Relaxed surfaces of Sb5Cr3O16 (Cc)

Miller indices refer to the conventional cell with roughly a = 42.2 Å, b = 4.7 Å, c = 5.5 Å, beta = 93.3°. A slab's termination, or an adsorbate's site, needn't be the most stable one. Unless it was free, the lattice is the bulk crystal's, which may come from another functional.

A (100) slab (6 Cr, 32 O and 10 Sb atoms), relaxed in r2SCAN+U with the first 30 atoms held:
48
Lattice="4.6491 0 0 0 5.5468 0 0 0 35.3901" pbc="T T F"
O 4.379 0.831 11.841
O 0.27 3.605 11.841
Cr 3.48 2.441 12.599
Cr 1.169 5.214 12.599
O 2.071 1.256 13.416
O 2.578 4.03 13.416
O 4.429 2.576 14.338
O 0.22 5.349 14.338
Sb 1.15 1.363 15.138
Sb 3.499 4.136 15.138
O 2.507 0.123 15.95
O 2.142 2.897 15.95
O 0.134 1.566 16.813
O 4.515 4.34 16.813
Cr 3.488 0.275 17.665
Cr 1.161 3.048 17.665
O 2.195 1.571 18.523
O 2.454 4.344 18.523
O 4.469 0.121 19.384
O 0.18 2.894 19.384
Sb 1.175 1.362 20.19
Sb 3.474 4.135 20.19
O 2.537 2.582 21.001
O 2.112 5.355 21.001
O 0.25 1.253 21.913
O 4.4 4.026 21.913
Cr 3.493 2.44 22.729
Cr 1.156 5.214 22.729
O 2.587 0.842 23.505
O 2.062 3.615 23.505
Sb 1.114 5.39 7.692
O 1.932 3.727 8.328
O 2.575 0.877 8.389
O 0.16 1.913 9.303
O 4.554 4.828 9.273
Sb 3.475 0.721 10.107
Sb 1.127 3.39 10.084
O 2.114 5.033 10.849
O 2.549 2.302 10.863
O 4.409 2.294 24.515
O 0.199 5.061 24.457
Sb 3.462 0.649 25.246
Sb 1.173 3.537 25.249
O 2.126 1.926 26.042
O 2.463 4.753 26.029
O 4.338 0.682 26.997
O 0.372 3.409 27.05
Sb 1.075 1.744 27.759

A (11-1) slab (18 Cr, 96 O and 30 Sb atoms, net moment 1.4 μB), relaxed in r2SCAN+U with the first 69 atoms held:
144
Lattice="7.2375 0 0 -2.4116 21.1344 0 0 0 27.5425" pbc="T T F"
O 5.553 3.707 11.321
O 2.115 7.249 11.348
Sb 3.924 13.107 11.337
Sb 0.289 13.108 11.357
O 1.32 2.222 11.494
Sb 0.306 8.061 11.58
Sb 3.908 8.062 11.599
O 2.103 12.313 11.617
O 2.378 20.022 11.687
O 5.721 8.883 11.785
O 3.246 14.859 11.893
O -1.017 16.455 11.945
O 0.121 18.984 12.186
O -0.367 6.371 12.299
O 3.412 9.778 12.427
O -0.206 11.487 12.352
Sb -1.676 18.227 12.43
O 2.589 4.804 12.503
Cr 1.59 10.637 12.549
Sb 1.891 18.23 12.492
Cr 5.208 10.637 12.551
O 6.229 1.246 12.847
O 3.739 17.51 12.802
O 3.726 2.292 12.939
O 4.94 20.083 12.947
Sb 1.927 3.076 13.125
O 4.46 12.385 13.121
O 0.349 14.006 13.143
Sb 5.476 3.08 13.208
O 0.844 8.955 13.285
O 1.446 16.521 13.323
O 0.114 3.811 13.49
O 3.958 7.35 13.464
Cr -0.374 15.762 13.702
Cr 3.253 15.761 13.692
O 5.062 4.87 13.868
O 1.617 1.303 14.03
O 5.051 14.963 14.055
Cr -0.365 5.644 14.177
Cr 3.245 5.644 14.187
O -1.082 17.579 14.235
O 1.753 11.582 14.329
O 2.001 19.083 14.258
O 5.365 9.873 14.412
O 1.432 6.475 14.467
Sb 0 0.197 14.566
O 2.748 14.075 14.597
Sb 3.435 0.207 14.785
O 2.567 3.878 14.88
O 6.366 7.419 14.907
Sb 0.938 13.278 14.896
Sb 4.54 13.279 14.916
O 5.571 2.393 15.053
Sb 4.557 8.232 15.139
Sb 0.922 8.233 15.158
O -0.884 12.484 15.176
O -0.608 20.193 15.246
O 2.735 9.054 15.344
O 0.259 15.03 15.452
O 3.234 16.625 15.504
O 4.372 19.155 15.745
O 3.884 6.542 15.858
O 4.045 11.658 15.911
O 0.426 9.949 15.986
Sb 2.575 18.398 15.989
O -0.398 4.975 16.062
Cr 2.221 10.808 16.11
Cr 5.841 10.808 16.108
Sb -1.096 18.401 16.051
O 0.897 18.57 7.04
Sb 0.08 20.331 7.364
O 4.32 2.353 7.781
O -1.636 19.495 7.824
O 2.035 16.114 8.391
O 3.233 18.726 8.516
Sb 1.481 17.881 8.752
Sb 4.965 18.095 8.961
O 6.895 2.328 9.051
O 5.57 4.842 9.058
O 2.112 1.141 9.187
O -0.454 17.238 9.166
O 0.827 19.877 9.227
Sb 5.018 2.981 9.348
O 3.351 13.785 9.618
O 4.538 16.292 9.639
Sb 1.356 2.858 9.683
O 3.114 3.776 9.875
O -0.267 7.179 9.946
Cr 2.68 15.46 10.058
O 0.869 4.732 10.229
Cr -0.947 15.656 10.223
O 4.709 1.167 10.409
O 0.805 14.716 10.375
Cr 6.302 5.558 10.531
Sb 3.006 0.1 10.74
Cr 2.609 5.447 10.722
O 1.942 17.393 10.671
O 5.044 18.915 10.692
O 4.385 6.375 10.782
O 4.78 11.439 10.88
O 1.138 9.687 10.958
O -1.454 13.928 10.97
Sb 6.364 0.056 11.185
O 0.758 17.636 16.388
O 1.921 20.294 16.535
O 0.758 2.401 16.561
O 3.151 1.434 16.68
Sb 2.414 3.299 16.696
O 1.451 12.552 16.684
O 4.596 14.17 16.714
Sb 6.191 3.241 16.782
O 5.065 9.125 16.846
O 0.994 7.518 17.029
O -1.489 16.679 17.006
O 4.255 3.946 17.145
Cr 0.262 15.898 17.13
Cr 3.854 16.033 17.331
O 2.072 4.977 17.605
Cr 3.867 5.838 17.63
O 5.784 1.514 17.693
O 2.027 15.189 17.699
O 3.121 17.791 17.748
Cr 0.198 5.765 17.822
O -1.266 11.801 17.83
O 2.358 9.978 17.921
Sb 4.283 0.43 18.06
O 5.619 6.618 18.104
O -0.21 14.348 18.273
O 6.708 4.109 18.423
Sb 1.548 13.435 18.404
O 3.396 7.486 18.609
Sb 5.142 8.436 18.646
Sb 5.138 13.566 18.557
Sb 1.505 8.315 18.814
O 3.307 12.667 18.831
O -0.327 9.214 18.988
O 4.437 15.265 19.02
O 0.807 6.662 19.427
Cr 2.787 10.846 19.521
Cr -0.821 11.112 19.507
O 1.034 11.888 19.517
O 4.645 10.062 19.617
O 5.694 12.684 20.18
O 2.062 9.339 20.346

A (311) slab (18 Cr, 96 O and 30 Sb atoms), relaxed in r2SCAN+U with the first 60 atoms held:
144
Lattice="7.2375 0 0 3.5613 21.9778 0 0 0 26.274" pbc="T T F"
O 0.972 4.908 10.983
Cr 3.886 3.063 11.105
Cr 7.496 3.06 11.115
O 6.818 1.164 11.198
Cr 2.221 8.314 11.184
Cr 5.841 8.314 11.182
O 4.94 18.113 11.195
O 5.095 6.485 11.333
O 4.045 9.182 11.27
O 5.683 3.756 11.649
O 6.155 15.327 11.603
O 3.817 20.32 11.845
O 7.497 12.521 11.929
O 9.239 16.743 12.112
O 8.711 9.783 12.289
O 8.552 21.279 12.271
O 3.38 4.506 12.371
O 3.234 14.014 12.495
O 3.853 1.819 12.672
O 2.379 6.988 12.697
Sb 6.753 21.96 12.7
O 4.6 11.309 12.835
Sb 10.302 21.937 12.78
Sb 1.57 5.2 12.853
Sb 5.173 5.195 12.872
O 0.897 3.368 12.986
O 6.443 19.99 12.982
Sb 4.825 18.77 13.131
O 6.004 8.631 13.172
O 1.379 0.56 13.284
O 6.986 5.911 13.314
Sb 8.26 18.709 13.342
O 6.629 17.473 13.406
Sb 2.575 15.534 13.527
O 4.372 16.329 13.542
O 7.991 14.735 13.647
Sb 6.142 15.516 13.587
O 5.697 13.63 13.82
Cr 3.877 12.789 13.932
Cr 7.504 12.792 13.923
O 6.326 1.439 13.985
O 2.064 11.919 14.008
O 4.677 6.55 14.211
O 6.999 10.904 14.234
O 3.367 9.21 14.266
Sb 8.791 10.047 14.277
Sb 5.189 10.052 14.258
O 10.397 20.69 14.304
O 5.223 3.917 14.405
Cr 0.9 2.071 14.528
Cr 4.51 2.069 14.537
O 3.831 0.173 14.62
Cr 2.855 7.323 14.604
Cr 6.472 7.322 14.606
O 9.191 17.122 14.618
O 8.296 8.191 14.693
O 2.109 5.493 14.756
O 3.169 14.336 15.025
O 2.697 2.764 15.071
O 8.068 19.328 15.267
O 5.153 3.505 7.249
O 2.496 2.444 7.625
O 3.98 5.948 7.567
Cr 6.701 4.048 7.838
Cr 3.392 4.148 7.793
O 1.411 4.9 8.098
O 6.719 21.588 8.197
O 0.63 0.415 8.654
O 5.018 17.725 8.691
O 6.397 5.567 8.913
Sb 2.408 1.209 9.019
O 6.2 14.885 9.045
O 6.896 2.839 9.267
Sb 4.543 6.319 9.337
O 9.189 21.15 9.323
Sb 6.179 1.009 9.365
O 5.402 8.017 9.351
O 7.549 12.274 9.377
Sb 8.186 6.16 9.494
O 3.863 4.428 9.639
Sb 7.389 20.379 9.567
O 4.377 1.676 9.729
O 9.689 18.269 9.669
Sb 4.148 19.257 9.679
O 2.695 6.979 9.844
O 1.779 9.604 9.826
Sb 5.627 16.425 9.968
O 7.398 17.276 10.017
O 3.717 15.663 10.128
Sb 9.127 16.508 10.222
O 8.734 14.59 10.265
Cr 6.874 13.702 10.404
O 5.016 12.874 10.477
O 2.061 2.387 10.562
Cr 3.267 13.798 10.601
Sb 8.15 11.056 10.716
O 2.782 11.926 10.731
O 6.35 21.717 10.749
O 7.665 7.526 10.799
O 6.296 10.196 10.788
Sb 4.528 11.025 10.909
O 4.508 11.534 15.366
O 6.242 15.716 15.63
O 5.696 8.781 15.71
O 7.664 3.499 15.828
O 7.519 13.027 15.931
O 0.875 0.915 16.105
O 6.593 5.988 16.071
Sb 3.669 21.178 16.087
Sb 2.197 4.247 16.218
O 5.561 20.475 16.167
Sb 7.425 20.928 16.233
O 1.67 10.288 16.265
O 5.053 2.366 16.358
Sb 5.795 4.107 16.353
O 3.018 7.685 16.565
O 9.115 21.737 16.71
O 3.958 4.892 16.817
O 3.336 19.377 16.818
Sb 3.154 14.483 16.948
Sb 5.518 17.176 16.881
Sb 8.946 18.269 16.865
O 3.785 16.302 17.137
O 4.975 13.688 17.19
Sb 6.931 14.391 17.207
O 8.697 15.279 17.196
Cr 4.537 11.771 17.253
O 2.771 12.627 17.418
O 6.303 10.896 17.5
Cr 8.141 11.765 17.453
Sb 5.807 9.017 17.622
O 1.691 5.47 17.678
O 7.695 19.649 17.695
O 7.575 8.184 17.767
Sb 2.179 9.082 17.816
O 4.065 9.942 17.825
Cr 7.074 6.232 17.863
Cr 3.447 6.473 17.93
O 6.34 4.549 18.146
O 5.308 7.222 18.216
O 6.336 15.987 18.181
O 7.391 13.141 18.548
O 8.727 10.543 18.802
O 2.714 7.738 19.082

A (111) slab (18 Cr, 96 O and 30 Sb atoms, net moment 0.2 μB), relaxed in r2SCAN+U with the first 66 atoms held:
144
Lattice="7.2375 0 0 0.5748 21.2637 0 0 0 27.0266" pbc="T T F"
Sb 0.938 12.306 11.174
Sb 4.54 12.303 11.194
O 6.155 16.657 11.242
Sb 2.49 2.107 11.34
Sb 6.178 2.117 11.258
O 6.354 11.476 11.317
O 2.001 18.136 11.517
O 4.365 2.78 11.741
O 0.426 8.841 11.691
O 5.868 0.217 11.853
O 4.045 10.539 11.903
Cr 2.221 9.667 11.957
Cr 5.841 9.667 11.956
O 7.497 13.94 12.016
Sb 4.825 20.301 12.197
O 2.075 3.761 12.291
O 0.972 6.274 12.308
O 3.234 15.504 12.334
O 5.095 7.886 12.399
Sb 1.023 20.275 12.414
Cr 0.259 4.471 12.735
Cr 3.886 4.472 12.725
O 6.629 19.065 12.677
O 1.473 11.295 12.812
O 2.585 1.121 13.045
O 4.372 17.958 12.995
O 6.818 2.613 13.122
O 5.683 5.244 13.15
O 4.6 12.889 13.106
Sb 2.575 17.171 13.108
Sb 6.142 17.163 13.17
O 0.753 16.401 13.355
O 3.38 6.1 13.742
O 2.379 8.603 13.665
O 5.697 15.339 13.703
O 6.004 10.301 13.869
Cr 3.877 14.527 13.95
Cr 7.504 14.528 13.94
O 1.954 18.913 13.929
Sb 1.57 6.863 14.106
Sb 5.173 6.861 14.125
O 2.064 13.68 14.164
O 0.831 21.196 14.215
O 6.986 7.639 14.446
O 4.991 0.947 14.481
O 3.853 3.497 14.471
O 0.897 5.077 14.533
O 6.999 12.715 14.551
Sb 1.554 11.876 14.731
Sb 5.189 11.878 14.712
Sb 3.192 1.689 14.795
O 3.169 16.229 14.78
Sb 6.741 1.679 14.878
O 3.367 11.049 14.855
O 6.252 17.709 15.054
O 4.677 8.414 15.229
O 1.379 2.353 15.278
O 1.058 10.111 15.441
O 3.456 21.054 15.391
Cr 2.855 9.24 15.493
Cr 6.472 9.24 15.495
O 4.511 13.512 15.553
Sb 1.839 19.873 15.734
O 6.326 3.333 15.828
O 5.223 5.846 15.845
O 7.485 15.077 15.871
O 6.25 1.08 6.845
O 3.695 1.914 7.229
Sb 5.443 2.799 7.437
O 2.752 4.494 7.391
Sb 2.069 2.791 7.843
O 0.209 3.523 7.975
O 5.037 18.541 7.974
O 1.463 0.971 8.067
Sb 6.955 0.171 8.411
O 3.962 6.797 8.748
Sb 4.22 20.233 8.733
O 5.156 4.293 8.778
O 6.225 15.799 8.791
O 2.5 19.287 8.896
Cr 3.328 5.091 9.176
O 5.834 1.684 9.32
Cr 6.91 4.859 9.285
O 7.433 18.316 9.316
Sb 5.657 17.479 9.448
O 1.44 5.781 9.514
O 7.585 13.271 9.599
O 2.61 3.157 9.668
O 3.733 16.748 9.72
Sb 1.922 17.62 9.678
O 1.509 15.729 10.046
O 6.423 6.556 10.124
O 5.411 9.059 10.202
Cr 6.898 14.848 10.308
O 1.797 10.748 10.443
O 5.001 19.289 10.399
Sb 4.564 7.368 10.463
O 5.032 14.063 10.498
Cr 3.271 15 10.499
Sb 0.933 7.281 10.65
O 3.308 0.393 10.671
O 2.69 8.123 10.85
O 0.728 1.398 10.89
O 6.869 3.938 10.944
O 3.908 5.569 11.025
O 2.79 13.182 10.963
O 2.088 7.46 15.94
Cr 0.899 4.053 16.122
Sb 5.559 19.484 16.065
Cr 4.52 3.926 16.297
O 5.695 10.855 16.349
O 3.764 18.526 16.405
O 6.924 0.55 16.464
O 3.824 2.32 16.631
O 2.682 4.752 16.732
O 1.663 12.434 16.653
Sb 3.18 16.676 16.651
O 1.466 17.487 16.703
Sb 6.9 16.661 16.868
O 4.979 15.926 17.003
O 6.611 8.109 17.137
O 0.437 5.534 17.381
O 3.01 9.903 17.363
Cr 4.533 14.041 17.382
O 2.769 14.922 17.405
O 6.287 18.385 17.531
Sb 2.188 6.433 17.574
Cr 0.891 14.096 17.58
Sb 5.788 6.293 17.726
O 6.295 13.228 17.779
O 5.111 4.547 18.024
O 3.949 7.143 18.078
Sb 5.804 11.388 18.2
O 4.059 12.332 18.244
Sb 2.169 11.487 18.376
O 7.39 15.655 18.401
O 0.332 10.583 18.474
O 1.682 7.877 18.811
Cr 7.065 8.659 18.864
Cr 3.44 8.915 18.898
O 5.3 9.695 19.048
O 1.479 13.093 19.108
O 6.337 7.041 19.414
O 2.713 10.351 19.83

A (511) slab (24 Cr, 128 O and 40 Sb atoms), relaxed in r2SCAN+U with the first 75 atoms held:
192
Lattice="7.2375 0 0 -0.6898 23.2227 0 0 0 27.231" pbc="T T F"
O 0.426 6.178 11.356
O 5.683 2.307 11.649
O 4.301 21.032 11.608
O 5.095 5.053 11.739
O 6.354 8.802 11.802
Cr 2.221 6.884 11.861
Cr 5.841 6.885 11.859
Sb 0.938 9.636 11.918
Sb 4.54 9.627 11.936
O 5.051 11.519 11.946
O 2.748 10.481 12.02
Cr 3.253 12.395 11.991
Cr 6.864 12.391 12
O 1.446 13.239 12.012
O 3.739 14.357 12.004
Sb 5.562 15.165 12.004
O 4.045 7.73 12.074
Sb 1.891 15.139 12.06
O 0.121 15.949 12.136
Sb 0.574 18.424 12.089
O 2.192 19.653 12.121
Sb 2.502 21.643 12.133
O 2.378 17.1 12.17
Sb 6.051 21.608 12.208
Sb 4.009 18.333 12.288
O 3.853 0.241 12.375
O 3.38 2.943 12.473
O 0.689 22.128 12.795
O 0.897 1.727 12.915
Sb 1.57 3.558 13.053
Sb 5.173 3.55 13.07
O 2.379 5.35 13.162
O 1.473 8.174 13.17
O 0.259 10.936 13.218
O 6.155 13.759 13.309
O 4.94 16.575 13.316
O 6.146 20.15 13.531
O 6.986 4.194 13.613
O 5.637 22.894 13.618
O 6.004 6.905 13.874
O 4.6 9.603 13.936
O 3.234 12.329 13.997
O 2.001 15.085 14.021
O 3.141 21.548 14.06
Cr 0.9 0.217 14.248
Cr 4.51 0.213 14.257
O 3.817 18.662 14.284
O 5.223 2.06 14.399
O 4.677 4.694 14.594
O 1.315 19.547 14.847
O 2.697 0.822 14.888
O 2.109 3.568 14.978
O 3.367 7.317 15.041
Cr 2.855 5.4 15.098
Cr 6.472 5.399 15.1
Sb 1.554 8.142 15.175
Sb 5.189 8.151 15.157
O 2.064 10.034 15.185
Cr 0.267 10.91 15.23
Cr 3.877 10.906 15.239
O 0.753 12.872 15.243
Sb 2.575 13.68 15.243
O 1.058 6.246 15.313
O -0.239 8.996 15.259
O 5.697 11.754 15.251
Sb 6.142 13.654 15.299
Sb 4.825 16.939 15.328
O 4.372 14.464 15.375
O 6.629 15.616 15.409
O 6.443 18.168 15.36
Sb 3.065 20.124 15.447
Sb -0.484 20.158 15.372
Sb 1.023 16.848 15.527
O 0.177 21.979 15.614
O 0.393 1.458 15.712
O 5.131 2.713 7.285
O 4.622 9.826 7.439
O 3.226 12.556 7.397
O 2.561 1.603 7.521
O 1.913 15.152 7.475
O 0.749 18.014 7.531
O 2.496 21.949 7.618
Cr 3.481 3.191 7.882
Cr 6.767 3.15 7.98
O 3.892 5 7.97
O -0.039 22.687 8.21
O 1.381 3.863 8.333
O 3.215 7.855 8.338
O 1.989 10.232 8.488
Sb 3.826 11.17 8.542
O 0.776 6.673 8.587
O -0.257 9.176 8.592
O 5.729 11.972 8.64
O 0.732 12.943 8.595
O 4.454 14.694 8.648
Sb 1.365 16.552 8.614
O 5.443 18.426 8.638
Sb 2.434 0.143 8.723
Cr 1.623 8.211 8.747
Cr 5.03 8.457 8.657
Cr 2.583 13.809 8.661
O 6.685 15.764 8.652
O 3.148 17.38 8.744
O 4.962 21.338 8.682
Sb 0.238 11.055 8.758
Sb -0.083 19.382 8.768
Sb 3.162 20.537 8.791
Cr 6.224 13.851 8.85
Sb 4.872 16.596 8.881
Sb 5.517 23.134 9.042
O 6.892 1.742 9.175
O 6.347 4.469 9.239
O 4.397 0.525 9.453
O 3.873 3.214 9.741
Sb 0.935 5.113 9.767
Sb 4.516 5.106 9.79
O 5.348 6.876 9.901
O 4.464 9.734 9.948
O 3.227 12.389 9.987
O 1.893 15.231 10.069
O 0.722 17.997 10.069
O 2.113 21.696 10.147
O 2.076 1.117 10.386
O 2.73 5.7 10.413
O 1.713 8.397 10.627
O 0.305 11.063 10.693
O 6.209 13.796 10.746
O 4.995 16.557 10.788
O 6.146 23.073 10.868
Cr 3.887 1.701 11.017
O -0.382 20.181 11.043
Cr 0.287 1.745 11.065
O 0.983 3.57 11.141
O 5.154 0.194 16.131
O 4.933 20.607 16.055
Sb 5.806 2.011 16.329
Sb 2.206 2.083 16.277
O 6.575 3.874 16.404
O 5.703 6.682 16.39
O 4.518 9.449 16.471
O 3.188 12.24 16.528
O 1.967 15.092 16.527
O 4.013 2.697 16.85
O 3.17 18.627 16.763
O 2.625 21.371 16.877
O 3.109 5.461 17.088
O 1.698 8.091 17.149
O 0.285 10.838 17.217
O 6.242 13.551 17.339
O 0.092 20.045 17.359
O 2.189 0.598 17.52
O 0.753 17.137 17.508
Cr 0.811 21.979 17.572
Cr 4.425 21.954 17.562
O 1.693 3.25 17.771
O 6.433 2.091 18.221
Cr -0.083 3.905 18.198
O 0.359 5.8 18.242
O 6.25 22.548 18.201
Sb 5.806 6.607 18.331
Cr 3.464 3.935 18.424
Cr 4.561 9.39 18.374
Sb 2.229 6.617 18.481
O 6.322 8.486 18.463
Cr 0.92 9.337 18.548
Sb 3.162 12.109 18.456
O 4.991 11.304 18.579
O 5.511 18.149 18.602
Sb 3.628 18.884 18.62
O 4.087 7.517 18.679
O 2.787 10.21 18.659
Sb -0.298 11.986 18.698
Sb 0.135 18.591 18.716
O 5.382 4.759 18.753
O 1.464 12.873 18.783
Sb 5.511 14.789 18.813
O 4.582 0.025 18.88
O 3.784 13.881 18.923
Sb 1.675 15.877 18.946
O 4.388 20.564 18.948
O 3.285 16.99 19.056
O 1.824 19.341 19.296
O 1.442 22.126 19.334
Sb 2.824 0.755 19.368
O 3.702 2.433 19.63
O 2.68 5.153 19.618
Sb 6.545 0.602 19.691
O 1.503 7.924 19.662
O 0.17 10.553 19.83
O 6.351 13.423 19.901
O 0.424 17.109 19.969
O 1.16 1.321 20.145

A (31-1) slab (18 Cr, 96 O and 30 Sb atoms, net moment 1.3 μB), relaxed in r2SCAN+U with the first 69 atoms held:
144
Lattice="7.2375 0 0 1.8394 21.6002 0 0 0 27.4623" pbc="T T F"
Cr 2.622 5.466 11.302
Cr 6.232 5.468 11.312
O 4.419 6.334 11.45
O 3.739 17.698 11.472
O 2.115 7.337 11.729
Sb 3.908 8.181 11.842
Sb 7.543 8.177 11.824
O 4.604 1.16 11.871
O 5.721 9.022 11.891
O 7.031 11.683 12.02
O 1.446 16.808 12.149
O 5.553 3.84 12.286
O 3.412 10.01 12.376
Cr 1.59 10.877 12.355
Cr 5.208 10.878 12.357
O 7.586 14.298 12.387
Sb 2.986 0.158 12.582
O 4.46 12.696 12.631
Cr 3.253 16.12 12.638
Cr 6.864 16.122 12.648
O 2.001 19.49 12.649
O 1.32 2.404 12.701
Sb 6.421 0.204 12.797
O 6.87 6.629 12.812
O 6.155 18.002 12.874
O 5.051 15.392 13.128
O 2.589 5.117 13.271
O 0.844 9.34 13.358
O 6.629 20.747 13.441
O 3.958 7.786 13.799
O 2.748 14.606 13.809
O 1.753 12.103 13.955
O 3.726 2.71 14.115
O 4.372 19.805 14.105
O 6.229 1.664 14.196
Sb 1.927 3.514 14.169
Sb 8.175 13.869 14.235
Sb 5.476 3.532 14.25
O 5.365 10.431 14.319
Sb 4.54 13.873 14.255
O 3.234 17.271 14.283
O 7.352 4.3 14.408
O 7.497 15.688 14.495
Sb 2.575 19.099 14.469
Sb 6.142 19.112 14.53
O 5.062 5.406 14.607
O 6.354 13.132 14.642
O 1.954 21.014 14.674
Cr 3.245 6.223 14.794
Cr 6.873 6.221 14.784
O 1.432 7.089 14.933
O 7.991 18.453 14.954
O 6.366 8.092 15.211
Sb 0.922 8.936 15.325
Sb 4.557 8.932 15.306
O 1.617 1.915 15.354
O 2.735 9.777 15.373
O 4.045 12.438 15.503
O 5.697 17.563 15.631
O 2.567 4.594 15.768
Cr 2.221 11.632 15.839
Cr 5.841 11.632 15.838
O 7.663 10.765 15.858
O 4.6 15.053 15.869
Sb 7.237 0.912 16.065
O 1.473 13.451 16.113
Cr 3.877 16.877 16.13
Cr 7.504 16.875 16.12
O 6.252 20.245 16.131
O 3.103 17.873 6.756
Sb 5.001 17.628 7.412
O 2.084 15.518 7.544
O 8.119 19.272 7.595
Sb 1.495 17.449 7.679
O 6.957 16.671 7.922
O 1.339 0.075 8.063
O 4.586 15.958 8.559
Sb 8.702 20.889 8.676
O 3.424 13.487 8.861
O 4.191 1.758 9.094
Cr 2.872 15.233 9.085
O 5.007 18.653 9.085
Sb 4.897 21.589 9.081
Cr 6.35 15.435 9.278
O 2.081 17.135 9.488
O 8.092 14.512 9.588
O 5.525 4.433 9.859
O 2.524 19.861 9.961
O 5.803 13.813 10.253
O 6.802 1.991 10.36
O 6.904 6.98 10.398
O 4.782 11.318 10.542
O 2.075 0.989 10.61
Sb 4.932 2.757 10.554
Sb 3.95 13.026 10.647
O 7.355 19.031 10.566
Sb 1.251 2.754 10.839
O 3.059 3.629 10.777
Sb 7.551 13.141 10.84
O 6.223 16.519 10.824
O 1.134 9.671 10.936
Sb 5.539 18.417 10.943
O 0.845 4.666 10.993
O 3.291 14.898 10.974
Sb 1.887 18.375 11.042
O 2.075 12.313 11.092
O 5.029 20.327 11.187
O 5.599 3.213 16.248
O 3.872 7.383 16.308
O 3.123 18.544 16.333
Sb 3.401 0.419 16.531
O 6.919 5.957 16.694
O 2.038 16.178 16.717
O 5.075 10.094 16.841
O 3.483 21.41 16.851
O 1.027 8.534 17.293
O 5.995 12.899 17.373
O 7.037 15.489 17.446
Sb 6.239 4.431 17.615
O 0.667 3.39 17.68
Sb 2.492 4.119 17.681
Sb 1.542 14.566 17.683
O 2.364 11.117 17.761
Sb 5.149 14.726 17.819
O 4.348 5.07 17.898
O 4.476 16.493 17.923
O 3.281 2.497 18.072
Cr 3.871 6.916 18.155
O 3.313 13.913 18.221
O 2.125 5.995 18.264
Cr 7.529 6.922 18.364
O 5.664 7.799 18.491
Sb 5.172 9.663 18.726
O 3.42 8.754 18.855
Sb 1.545 9.603 18.925
O 6.935 10.51 18.95
O 8.281 13.244 19.037
Cr 6.421 12.455 19.145
O 6.719 5.379 19.211
Cr 2.817 12.212 19.207
O 4.669 11.444 19.405
O 5.689 14.118 19.563
O 0.872 8.06 19.801
O 2.086 10.874 20.265
